Relaxed structures from a DFT study of HCHO adsorbed on Si-terminated C49-TiSi2(021) (axes a < c < b)

They can include metastable forms and reference structures, such as a clean host or a free molecule. Learned potentials proposed many of the starting structures, and made any amorphous part.

A slab (CH2OSi60Ti30), relaxed in rev-vdW-DF2 with the first 50 atoms held:
94
Lattice="11.7086 0 0 -1.6479 11.592 0 0 0 25" pbc="T T F"
Si 1.822 2.099 6
Si 10.859 4.418 6
Si 8.188 6.736 6
Si 5.517 9.055 6
Si 2.845 11.373 6
Si 8.806 2.053 6.371
Si 6.135 4.371 6.371
Si 3.464 6.689 6.371
Si 0.793 9.008 6.371
Si 9.83 11.326 6.371
Ti 7.108 0.096 7.026
Ti 4.437 2.414 7.026
Ti 1.766 4.732 7.026
Ti -0.906 7.051 7.026
Ti 8.132 9.369 7.026
Ti 11.299 2.226 7.299
Ti 8.627 4.544 7.299
Ti 5.956 6.863 7.299
Ti 3.285 9.181 7.299
Ti 0.614 11.499 7.299
Si 9.6 0.269 7.954
Si 6.929 2.587 7.954
Si 4.258 4.906 7.954
Si 1.586 7.224 7.954
Si -1.085 9.543 7.954
Si 4.876 0.222 8.325
Si 2.205 2.541 8.325
Si -0.466 4.859 8.325
Si 8.571 7.177 8.325
Si 5.9 9.496 8.325
Si 0.732 0.844 9.162
Si 9.77 3.162 9.162
Si 7.098 5.481 9.162
Si 4.427 7.799 9.162
Si 1.756 10.117 9.162
Si 7.717 0.797 9.533
Si 5.045 3.115 9.533
Si 2.374 5.434 9.533
Si -0.297 7.752 9.533
Si 8.74 10.07 9.533
Ti 3.347 1.158 10.188
Ti 0.676 3.477 10.188
Ti 9.713 5.795 10.188
Ti 7.042 8.114 10.188
Ti 4.371 10.432 10.188
Ti 10.209 0.97 10.46
Ti 7.538 3.289 10.46
Ti 4.866 5.607 10.46
Ti 2.195 7.926 10.46
Ti -0.476 10.244 10.46
Si 5.842 1.334 11.14
Si 9.536 8.29 11.14
Si 3.174 3.674 11.151
Si 0.519 5.977 11.151
Si 6.866 10.609 11.156
Si 1.138 1.31 11.509
Si 10.174 3.629 11.509
Si 7.534 5.922 11.475
Si 4.848 8.284 11.494
Si 2.131 10.611 11.475
Si 8.701 1.935 12.327
Si 6.007 4.255 12.322
Si 0.696 8.865 12.322
Si 9.728 11.205 12.327
Si 3.443 6.666 12.463
Si 3.912 1.849 12.81
Si 1.21 4.093 12.751
Si 10.317 6.451 12.81
Si 7.632 8.779 12.822
Si 4.947 11.11 12.822
Ti 11.234 2.152 13.328
Ti 8.571 4.489 13.323
Ti 6.04 6.777 13.255
Ti 3.188 9.252 13.255
Ti 0.567 11.436 13.323
Ti 6.452 2.067 13.621
Ti 10.176 8.997 13.621
Ti 7.482 11.319 13.639
Ti 3.664 4.448 13.704
Ti 1.216 6.572 13.704
Si 4.766 0.157 14.337
Si 2.089 2.392 14.342
Si -0.598 4.723 14.342
Si 8.522 7.059 14.338
Si 5.792 9.372 14.462
Si 8.877 2.15 14.644
Si 6.149 4.498 14.628
Si 0.917 9.04 14.628
Si 9.917 11.409 14.644
Si 4.219 7.559 14.804
O 2.563 5.651 15.045
C 3.244 6.436 16.034
H 3.888 5.797 16.659
H 2.521 6.984 16.66

A slab (CH2OSi60Ti30), relaxed in rev-vdW-DF2 with the first 50 atoms held:
94
Lattice="11.7086 0 0 -1.6479 11.592 0 0 0 25" pbc="T T F"
Si 1.822 2.099 6
Si 10.859 4.418 6
Si 8.188 6.736 6
Si 5.517 9.055 6
Si 2.845 11.373 6
Si 8.806 2.053 6.371
Si 6.135 4.371 6.371
Si 3.464 6.689 6.371
Si 0.793 9.008 6.371
Si 9.83 11.326 6.371
Ti 7.108 0.096 7.026
Ti 4.437 2.414 7.026
Ti 1.766 4.732 7.026
Ti -0.906 7.051 7.026
Ti 8.132 9.369 7.026
Ti 11.299 2.226 7.299
Ti 8.627 4.544 7.299
Ti 5.956 6.863 7.299
Ti 3.285 9.181 7.299
Ti 0.614 11.499 7.299
Si 9.6 0.269 7.954
Si 6.929 2.587 7.954
Si 4.258 4.906 7.954
Si 1.586 7.224 7.954
Si -1.085 9.543 7.954
Si 4.876 0.222 8.325
Si 2.205 2.541 8.325
Si -0.466 4.859 8.325
Si 8.571 7.177 8.325
Si 5.9 9.496 8.325
Si 0.732 0.844 9.162
Si 9.77 3.162 9.162
Si 7.098 5.481 9.162
Si 4.427 7.799 9.162
Si 1.756 10.117 9.162
Si 7.717 0.797 9.533
Si 5.045 3.115 9.533
Si 2.374 5.434 9.533
Si -0.297 7.752 9.533
Si 8.74 10.07 9.533
Ti 3.347 1.158 10.188
Ti 0.676 3.477 10.188
Ti 9.713 5.795 10.188
Ti 7.042 8.114 10.188
Ti 4.371 10.432 10.188
Ti 10.209 0.97 10.46
Ti 7.538 3.289 10.46
Ti 4.866 5.607 10.46
Ti 2.195 7.926 10.46
Ti -0.476 10.244 10.46
Si 5.845 1.338 11.138
Si 6.868 10.612 11.138
Si 3.148 3.666 11.151
Si 0.498 5.97 11.19
Si 9.552 8.269 11.151
Si 1.169 1.296 11.478
Si 10.152 3.602 11.485
Si 7.485 5.976 11.478
Si 4.84 8.284 11.508
Si 2.178 10.595 11.508
Si 6.005 4.264 12.304
Si 3.371 6.606 12.344
Si 0.723 8.904 12.344
Si 9.742 11.182 12.304
Si 8.712 1.944 12.364
Si 3.937 1.841 12.799
Si 1.216 4.134 12.822
Si 10.288 6.423 12.821
Si 7.634 8.794 12.799
Si 4.968 11.121 12.816
Ti 11.312 2.079 13.268
Ti 8.48 4.537 13.268
Ti 5.932 6.82 13.306
Ti 0.575 11.47 13.306
Ti 3.252 9.143 13.35
Ti 6.479 2.075 13.607
Ti 3.781 4.38 13.618
Ti 10.17 8.997 13.618
Ti 7.508 11.344 13.607
Ti 1.11 6.675 13.816
Si 2.14 2.43 14.344
Si 8.471 7.098 14.344
Si 4.809 0.161 14.361
Si 5.848 9.421 14.361
Si 10.617 4.138 14.547
Si 6.189 4.481 14.619
Si 9.931 11.394 14.619
Si 8.986 2.259 14.704
Si 3.613 6.814 14.657
Si 0.895 9.173 14.657
O 0.521 5.996 15.389
C -0.289 5.062 16.039
H 0.319 4.385 16.665
H 10.664 5.568 16.666

A slab (CH2OSi60Ti30), relaxed in rev-vdW-DF2 with the first 50 atoms held:
94
Lattice="11.7086 0 0 -1.6479 11.592 0 0 0 25" pbc="T T F"
Si 1.822 2.099 6
Si 10.859 4.418 6
Si 8.188 6.736 6
Si 5.517 9.055 6
Si 2.845 11.373 6
Si 8.806 2.053 6.371
Si 6.135 4.371 6.371
Si 3.464 6.689 6.371
Si 0.793 9.008 6.371
Si 9.83 11.326 6.371
Ti 7.108 0.096 7.026
Ti 4.437 2.414 7.026
Ti 1.766 4.732 7.026
Ti -0.906 7.051 7.026
Ti 8.132 9.369 7.026
Ti 11.299 2.226 7.299
Ti 8.627 4.544 7.299
Ti 5.956 6.863 7.299
Ti 3.285 9.181 7.299
Ti 0.614 11.499 7.299
Si 9.6 0.269 7.954
Si 6.929 2.587 7.954
Si 4.258 4.906 7.954
Si 1.586 7.224 7.954
Si -1.085 9.543 7.954
Si 4.876 0.222 8.325
Si 2.205 2.541 8.325
Si -0.466 4.859 8.325
Si 8.571 7.177 8.325
Si 5.9 9.496 8.325
Si 0.732 0.844 9.162
Si 9.77 3.162 9.162
Si 7.098 5.481 9.162
Si 4.427 7.799 9.162
Si 1.756 10.117 9.162
Si 7.717 0.797 9.533
Si 5.045 3.115 9.533
Si 2.374 5.434 9.533
Si -0.297 7.752 9.533
Si 8.74 10.07 9.533
Ti 3.347 1.158 10.188
Ti 0.676 3.477 10.188
Ti 9.713 5.795 10.188
Ti 7.042 8.114 10.188
Ti 4.371 10.432 10.188
Ti 10.209 0.97 10.46
Ti 7.538 3.289 10.46
Ti 4.866 5.607 10.46
Ti 2.195 7.926 10.46
Ti -0.476 10.244 10.46
Si 5.845 1.339 11.137
Si 3.166 3.668 11.129
Si 0.503 5.973 11.142
Si 9.537 8.292 11.133
Si 6.865 10.61 11.14
Si 1.142 1.322 11.513
Si 10.19 3.643 11.516
Si 7.517 5.967 11.514
Si 4.836 8.28 11.52
Si 2.151 10.559 11.495
Si 8.728 1.944 12.322
Si 6.048 4.282 12.321
Si 3.377 6.584 12.324
Si 0.691 8.892 12.329
Si 9.725 11.227 12.329
Si 7.674 8.79 12.739
Si 3.918 1.889 12.817
Si 1.253 4.146 12.829
Si 10.292 6.471 12.818
Si 4.971 11.101 12.758
Ti 11.254 2.178 13.345
Ti 8.591 4.502 13.334
Ti 0.566 11.455 13.331
Ti 5.92 6.842 13.36
Ti 3.245 9.114 13.383
Ti 6.487 2.089 13.555
Ti 3.802 4.362 13.606
Ti 1.134 6.699 13.625
Ti 10.163 9.018 13.604
Ti 7.461 11.306 13.631
Si 4.741 0.095 14.213
Si 2.118 2.437 14.37
Si -0.555 4.782 14.366
Si 8.475 7.123 14.357
Si 5.816 9.35 14.465
Si 8.886 2.139 14.638
Si 6.23 4.475 14.636
Si 3.575 6.739 14.641
Si 0.859 9.131 14.644
Si 9.902 11.425 14.645
O 4.25 9.594 15.335
C 3.845 10.898 15.831
H 4.708 11.426 16.265
H 3.069 10.741 16.595

A slab (CH2OSi60Ti30), relaxed in rev-vdW-DF2 with the first 50 atoms held:
94
Lattice="11.7086 0 0 -1.6479 11.592 0 0 0 25" pbc="T T F"
Si 1.822 2.099 6
Si 10.859 4.418 6
Si 8.188 6.736 6
Si 5.517 9.055 6
Si 2.845 11.373 6
Si 8.806 2.053 6.371
Si 6.135 4.371 6.371
Si 3.464 6.689 6.371
Si 0.793 9.008 6.371
Si 9.83 11.326 6.371
Ti 7.108 0.096 7.026
Ti 4.437 2.414 7.026
Ti 1.766 4.732 7.026
Ti -0.906 7.051 7.026
Ti 8.132 9.369 7.026
Ti 11.299 2.226 7.299
Ti 8.627 4.544 7.299
Ti 5.956 6.863 7.299
Ti 3.285 9.181 7.299
Ti 0.614 11.499 7.299
Si 9.6 0.269 7.954
Si 6.929 2.587 7.954
Si 4.258 4.906 7.954
Si 1.586 7.224 7.954
Si -1.085 9.543 7.954
Si 4.876 0.222 8.325
Si 2.205 2.541 8.325
Si -0.466 4.859 8.325
Si 8.571 7.177 8.325
Si 5.9 9.496 8.325
Si 0.732 0.844 9.162
Si 9.77 3.162 9.162
Si 7.098 5.481 9.162
Si 4.427 7.799 9.162
Si 1.756 10.117 9.162
Si 7.717 0.797 9.533
Si 5.045 3.115 9.533
Si 2.374 5.434 9.533
Si -0.297 7.752 9.533
Si 8.74 10.07 9.533
Ti 3.347 1.158 10.188
Ti 0.676 3.477 10.188
Ti 9.713 5.795 10.188
Ti 7.042 8.114 10.188
Ti 4.371 10.432 10.188
Ti 10.209 0.97 10.46
Ti 7.538 3.289 10.46
Ti 4.866 5.607 10.46
Ti 2.195 7.926 10.46
Ti -0.476 10.244 10.46
Si 5.845 1.339 11.14
Si 3.166 3.655 11.137
Si 9.568 8.277 11.11
Si 6.855 10.642 11.124
Si 0.482 5.975 11.153
Si 1.147 1.335 11.511
Si 10.164 3.633 11.522
Si 7.505 5.913 11.485
Si 4.785 8.243 11.477
Si 2.165 10.594 11.507
Si 8.713 1.912 12.341
Si 6.034 4.234 12.324
Si 3.33 6.558 12.321
Si 0.698 8.9 12.314
Si 9.738 11.24 12.326
Si 7.66 8.792 12.623
Si 3.924 1.829 12.815
Si 1.236 4.146 12.826
Si 10.27 6.497 12.902
Si 4.952 11.109 12.869
Ti 5.877 6.766 13.235
Ti 11.239 2.169 13.342
Ti 0.571 11.458 13.321
Ti 8.571 4.503 13.387
Ti 3.21 9.133 13.353
Ti 10.179 9.04 13.529
Ti 6.465 2.042 13.626
Ti 3.785 4.367 13.615
Ti 1.1 6.694 13.622
Ti 7.519 11.23 13.682
Si 5.732 9.161 14.146
Si 4.767 0.137 14.377
Si 2.121 2.445 14.369
Si -0.568 4.769 14.385
Si 8.229 7.229 14.352
Si 8.902 2.108 14.649
Si 6.207 4.476 14.644
Si 3.549 6.781 14.64
Si 0.863 9.121 14.634
Si 9.978 11.428 14.643
O 6.919 9.665 15.336
C 7.792 8.591 15.815
H 8.684 9.076 16.234
H 7.256 8.05 16.612

A slab (CH2OSi60Ti30), relaxed in rev-vdW-DF2 with the first 50 atoms held:
94
Lattice="11.7086 0 0 -1.6479 11.592 0 0 0 25" pbc="T T F"
Si 1.822 2.099 6
Si 10.859 4.418 6
Si 8.188 6.736 6
Si 5.517 9.055 6
Si 2.845 11.373 6
Si 8.806 2.053 6.371
Si 6.135 4.371 6.371
Si 3.464 6.689 6.371
Si 0.793 9.008 6.371
Si 9.83 11.326 6.371
Ti 7.108 0.096 7.026
Ti 4.437 2.414 7.026
Ti 1.766 4.732 7.026
Ti -0.906 7.051 7.026
Ti 8.132 9.369 7.026
Ti 11.299 2.226 7.299
Ti 8.627 4.544 7.299
Ti 5.956 6.863 7.299
Ti 3.285 9.181 7.299
Ti 0.614 11.499 7.299
Si 9.6 0.269 7.954
Si 6.929 2.587 7.954
Si 4.258 4.906 7.954
Si 1.586 7.224 7.954
Si -1.085 9.543 7.954
Si 4.876 0.222 8.325
Si 2.205 2.541 8.325
Si -0.466 4.859 8.325
Si 8.571 7.177 8.325
Si 5.9 9.496 8.325
Si 0.732 0.844 9.162
Si 9.77 3.162 9.162
Si 7.098 5.481 9.162
Si 4.427 7.799 9.162
Si 1.756 10.117 9.162
Si 7.717 0.797 9.533
Si 5.045 3.115 9.533
Si 2.374 5.434 9.533
Si -0.297 7.752 9.533
Si 8.74 10.07 9.533
Ti 3.347 1.158 10.188
Ti 0.676 3.477 10.188
Ti 9.713 5.795 10.188
Ti 7.042 8.114 10.188
Ti 4.371 10.432 10.188
Ti 10.209 0.97 10.46
Ti 7.538 3.289 10.46
Ti 4.866 5.607 10.46
Ti 2.195 7.926 10.46
Ti -0.476 10.244 10.46
Si 5.861 1.351 11.139
Si 3.187 3.659 11.11
Si 0.5 5.973 11.134
Si 9.536 8.289 11.143
Si 6.862 10.608 11.139
Si 1.102 1.289 11.49
Si 10.181 3.602 11.502
Si 7.506 5.948 11.495
Si 4.825 8.289 11.49
Si 2.162 10.572 11.502
Si 8.652 1.937 12.339
Si 3.369 6.568 12.311
Si 0.691 8.876 12.319
Si 9.705 11.2 12.327
Si 6.126 4.344 12.51
Si 3.9 1.745 12.655
Si 1.289 4.143 12.818
Si 10.308 6.453 12.812
Si 7.616 8.795 12.806
Si 4.931 11.126 12.8
Ti 8.672 4.471 13.322
Ti 5.877 6.911 13.308
Ti 3.238 9.109 13.323
Ti 0.537 11.404 13.301
Ti 11.253 2.177 13.378
Ti 3.856 4.276 13.604
Ti 1.139 6.673 13.615
Ti 10.153 8.995 13.617
Ti 7.465 11.336 13.622
Ti 6.244 2.095 13.736
Si 2.138 2.321 14.235
Si 4.751 0.021 14.325
Si 5.787 9.434 14.339
Si -0.508 4.745 14.354
Si 8.506 7.099 14.422
Si 8.769 2.16 14.647
Si 3.572 6.712 14.618
Si 0.878 9.091 14.635
Si 9.887 11.401 14.646
O 4.841 3.232 15.022
Si 6.936 5.33 15.027
C 3.579 2.894 15.606
H 3.661 1.934 16.145
H 3.256 3.686 16.301
